Relaxed structures: P42/mnm ZnF2(101) on P2/c NiWO4(120)

2 cells of ZnF2(101) on 1 of NiWO4(120), with [010] along [001]; the film is strained by +4.4% and −4.9% in the plane and +0.3% along its normal. The learned potential PET-MAD placed the film on the substrate, for up to three pairs of terminations. DFT then relaxed up to 6 Å on each side of the interface, with the rest of the substrate held and the rest of the film rigid, and the same atoms of each slab alone.

The interface (56 F, 16 Ni, 64 O, 16 W and 28 Zn atoms), relaxed in r2SCAN+rVV10:
180
Lattice="4.89 0 0 -0.0401 10.7144 0 0 0 51.2" pbc="T T F"
O 0.711 5.124 6.562
O 4.346 8.455 6.679
Ni 0.626 6.974 7.128
O 1.527 2.332 7.521
W 1.45 4.073 7.811
O 2.759 10.478 7.827
O 3.063 4.756 7.975
O 2.135 7.769 8.114
W 3.605 9.003 8.205
Ni 1.275 0.723 8.767
O 4.682 7.123 9.032
O 0.288 9.588 9.085
O 4.431 1.648 9.252
O 0.574 4.386 9.344
Ni 3.745 5.429 9.721
W 1.246 7.885 10.062
O 2.782 8.948 10.189
O 2.957 3.675 10.493
O 2.008 6.321 10.454
O 2.145 1.015 10.612
W 3.71 2.065 10.788
Ni 1.262 4.473 11.303
O 0.451 8.313 11.598
O 4.605 0.383 11.677
O 0.374 2.723 11.705
O 4.434 5.591 11.673
Ni 3.644 9.368 12.061
W 1.253 1.059 12.572
O 2.817 2.132 12.764
O 2.912 7.599 12.912
O 1.978 10.174 12.906
O 2.114 4.926 13.055
W 3.678 6 13.246
Ni 1.222 8.422 13.66
O 4.559 4.284 14.094
O 0.351 6.651 14.121
O 4.423 9.459 14.062
O 0.487 1.475 14.152
Ni 3.688 2.512 14.555
W 1.232 4.935 14.968
O 2.796 6.008 15.16
O 2.932 0.761 15.308
O 1.998 3.336 15.302
O 2.094 8.802 15.451
W 3.657 9.876 15.642
Ni 1.242 1.584 16.055
O 4.444 2.621 16.458
O 0.467 5.351 16.548
O 4.538 8.16 16.49
O 0.332 10.527 16.517
Ni 3.667 6.388 16.951
W 1.212 8.811 17.364
O 2.776 9.884 17.555
O 2.912 4.637 17.704
O 1.978 7.212 17.698
O 2.113 1.964 17.847
W 3.678 3.037 18.038
Ni 1.222 5.46 18.451
O 4.559 1.322 18.886
O 0.351 3.688 18.913
O 4.423 6.497 18.854
O 0.447 9.227 18.944
Ni 3.647 10.264 19.347
W 1.232 1.973 19.76
O 2.796 3.046 19.951
O 1.998 0.373 20.094
O 2.892 8.513 20.1
O 2.094 5.84 20.243
W 3.649 6.898 20.429
Ni 1.205 9.34 20.877
O 0.446 2.394 21.326
O 4.526 5.222 21.292
O 0.326 7.581 21.307
O 4.402 10.354 21.335
Ni 3.643 3.464 21.737
W 1.193 5.9 22.208
O 2.774 6.94 22.395
O 2.892 1.686 22.489
O 1.962 4.282 22.501
O 2.066 9.747 22.749
W 3.676 0.127 22.893
Ni 1.168 2.535 23.203
O 4.372 3.535 23.672
O 0.436 6.326 23.73
O 0.318 0.775 23.774
O 4.543 9.07 23.858
Ni 3.641 7.222 24.205
W 1.23 9.718 24.641
O 2.808 0.201 24.801
O 1.907 3.132 24.934
O 2.09 8.238 25.006
W 3.499 3.801 25.212
O 3.429 5.578 25.363
O 0.516 10.284 26.263
O 4.339 2.648 26.395
Ni 3.773 0.639 26.453
F 2.6 4.253 27.488
F 3.032 9.702 27.481
F 2.302 1.468 27.553
F 2.118 7.087 27.653
Zn 1.257 10.591 28.113
Zn 3.723 2.817 28.29
Zn 1.379 5.48 28.343
Zn 3.631 8.063 28.324
F 4.646 0.999 28.886
F 4.574 6.37 28.924
F 0.39 8.987 28.996
F 0.386 3.809 29.055
F 2.164 10.612 30.023
F 2.889 2.605 30.104
F 2.231 5.273 30.151
F 2.876 7.97 30.183
Zn 3.759 0.923 30.781
Zn 1.309 3.612 30.852
Zn 3.779 6.307 30.862
Zn 1.293 9.015 30.85
F 0.391 1.985 31.598
F 4.699 4.697 31.643
F 0.398 7.367 31.607
F 4.641 10.046 31.601
F 2.815 0.832 32.645
F 2.269 3.512 32.644
F 2.795 6.19 32.645
F 2.249 8.869 32.644
Zn 1.321 1.936 33.443
Zn 3.755 4.615 33.443
Zn 1.301 7.294 33.443
Zn 3.735 9.972 33.443
F 0.372 0.361 34.244
F 4.717 3.042 34.242
F 0.352 5.718 34.244
F 4.697 8.399 34.242
F 2.275 1.856 35.256
F 2.801 4.534 35.257
F 2.255 7.213 35.256
F 2.781 9.891 35.257
Zn 1.327 0.281 36.055
Zn 3.761 2.959 36.055
Zn 1.307 5.638 36.055
Zn 3.741 8.316 36.055
F 4.723 1.387 36.854
F 0.358 4.063 36.856
F 4.703 6.744 36.854
F 0.338 9.42 36.856
F 2.281 0.2 37.869
F 2.807 2.878 37.87
F 2.261 5.558 37.869
F 2.787 8.235 37.87
Zn 3.767 1.304 38.667
Zn 1.313 3.982 38.667
Zn 3.747 6.661 38.667
Zn 1.293 9.339 38.667
F 0.364 2.407 39.468
F 4.709 5.088 39.467
F 0.344 7.764 39.468
F 4.689 10.445 39.467
F 2.852 1.24 40.504
F 2.235 3.918 40.501
F 2.832 6.597 40.504
F 2.215 9.275 40.501
Zn 1.35 2.303 41.286
Zn 3.731 4.984 41.286
Zn 1.33 7.66 41.286
Zn 3.711 10.341 41.286
F 0.434 0.658 41.965
F 4.664 3.339 41.961
F 0.414 6.015 41.965
F 4.643 8.697 41.961
F 2.237 2.177 43.177
F 2.853 4.855 43.175
F 2.216 7.534 43.177
F 2.833 10.212 43.175
Zn 1.204 0.544 43.821
Zn 3.902 3.222 43.817
Zn 1.184 5.901 43.821
Zn 3.882 8.579 43.817
F 4.676 1.66 44.58
F 0.416 4.34 44.589
F 4.656 7.017 44.58
F 0.396 9.698 44.589

The strained slab of P42/mnm ZnF2(101) alone (56 F and 28 Zn atoms), relaxed in r2SCAN+rVV10:
84
Lattice="4.89 0 0 -0.0401 10.7144 0 0 0 30.24" pbc="T T F"
F 2.22 1.582 6.587
F 2.849 4.263 6.594
F 2.198 6.943 6.589
F 2.829 9.62 6.593
Zn 1.455 0.02 7.356
Zn 3.625 2.701 7.357
Zn 1.434 5.379 7.357
Zn 3.604 8.058 7.357
F 4.676 1.065 8
F 0.402 3.742 7.999
F 4.654 6.422 7.999
F 0.382 9.098 7.998
F 2.863 2.579 9.213
F 2.203 5.256 9.209
F 2.841 7.934 9.212
F 2.183 10.615 9.21
Zn 3.794 0.934 9.888
Zn 1.287 3.612 9.89
Zn 3.775 6.29 9.888
Zn 1.266 8.97 9.889
F 0.403 1.995 10.673
F 4.675 4.675 10.67
F 0.384 7.351 10.672
F 4.653 10.033 10.669
F 2.817 0.828 11.708
F 2.272 3.508 11.707
F 2.797 6.186 11.708
F 2.252 8.865 11.707
Zn 1.323 1.933 12.506
Zn 3.758 4.611 12.506
Zn 1.303 7.29 12.506
Zn 3.738 9.968 12.506
F 0.375 0.357 13.307
F 4.72 3.038 13.305
F 0.355 5.715 13.307
F 4.7 8.396 13.305
F 2.278 1.852 14.32
F 2.804 4.53 14.321
F 2.258 7.209 14.32
F 2.784 9.887 14.321
Zn 1.33 0.277 15.118
Zn 3.764 2.955 15.118
Zn 1.31 5.634 15.118
Zn 3.744 8.313 15.118
F 4.726 1.383 15.917
F 0.361 4.059 15.919
F 4.706 6.74 15.917
F 0.341 9.416 15.919
F 2.284 0.197 16.932
F 2.81 2.874 16.933
F 2.264 5.554 16.932
F 2.79 8.231 16.933
Zn 3.77 1.3 17.731
Zn 1.316 3.978 17.73
Zn 3.75 6.657 17.731
Zn 1.296 9.335 17.73
F 0.367 2.403 18.531
F 4.712 5.084 18.53
F 0.347 7.76 18.531
F 4.692 10.441 18.53
F 2.855 1.236 19.567
F 2.238 3.914 19.564
F 2.835 6.593 19.567
F 2.217 9.272 19.564
Zn 1.353 2.299 20.349
Zn 3.733 4.98 20.349
Zn 1.333 7.656 20.349
Zn 3.714 10.337 20.349
F 0.437 0.654 21.028
F 4.666 3.335 21.024
F 0.417 6.011 21.028
F 4.646 8.693 21.024
F 2.239 2.173 22.24
F 2.856 4.851 22.238
F 2.219 7.53 22.24
F 2.836 10.208 22.238
Zn 1.206 0.54 22.884
Zn 3.905 3.218 22.88
Zn 1.186 5.897 22.884
Zn 3.885 8.575 22.88
F 4.679 1.656 23.643
F 4.659 7.014 23.643
F 0.419 4.337 23.653
F 0.399 9.694 23.653
